Relaxed structures: La4Y4SnGe3O2

In La4Y4SnGe3O2, every O atom was replaced by C, N or S. Each began in the structure of La4Y4SnGe3O2, and the atoms and the lattice relaxed within its symmetry.

La4Y4SnGe3C2 (Amm2), relaxed in PBEsol (VASP):
{"group": "Amm2", "cell": {"a": 6.697, "b": 6.696, "c": 16.034}, "sites": [["C", "2a", 0, 0, 0.0021], ["C", "2b", 0.5, 0, 0.4996], ["Ge", "2a", 0, 0, 0.3698], ["Ge", "2a", 0, 0, 0.6311], ["Ge", "2b", 0.5, 0, 0.1292], ["La", "2a", 0, 0, 0.1676], ["La", "2a", 0, 0, 0.8327], ["La", "2b", 0.5, 0, 0.3321], ["La", "2b", 0.5, 0, 0.6627], ["Sn", "2b", 0.5, 0, 0.8663], ["Y", "8f", 0.2475, 0.248, 0.5017]]}

La4Y4SnGe3N2 (Amm2), relaxed in PBEsol (VASP):
{"group": "Amm2", "cell": {"a": 6.546, "b": 6.546, "c": 16.11}, "sites": [["Ge", "2a", 0, 0, 0.3683], ["Ge", "2a", 0, 0, 0.6304], ["Ge", "2b", 0.5, 0, 0.87], ["La", "2a", 0, 0, 0.1697], ["La", "2a", 0, 0, 0.8299], ["La", "2b", 0.5, 0, 0.3358], ["La", "2b", 0.5, 0, 0.6695], ["N", "2a", 0, 0, 0.9976], ["N", "2b", 0.5, 0, 0.5002], ["Sn", "2b", 0.5, 0, 0.1352], ["Y", "8f", 0.2474, 0.2483, 0.4983]]}

La4Y4SnGe3S2 (Amm2), unstable to distortion according to a learned potential, relaxed in PBEsol (VASP):
{"group": "Amm2", "cell": {"a": 7.01, "b": 7.007, "c": 16.059}, "sites": [["Ge", "2a", 0, 0, 0.3725], ["Ge", "2a", 0, 0, 0.6282], ["Ge", "2b", 0.5, 0, 0.8758], ["La", "2a", 0, 0, 0.1765], ["La", "2a", 0, 0, 0.8236], ["La", "2b", 0.5, 0, 0.3304], ["La", "2b", 0.5, 0, 0.6796], ["S", "2a", 0, 0, 0.0022], ["S", "2b", 0.5, 0, 0.5076], ["Sn", "2b", 0.5, 0, 0.1301], ["Y", "8f", 0.2464, 0.2463, 0.4934]]}
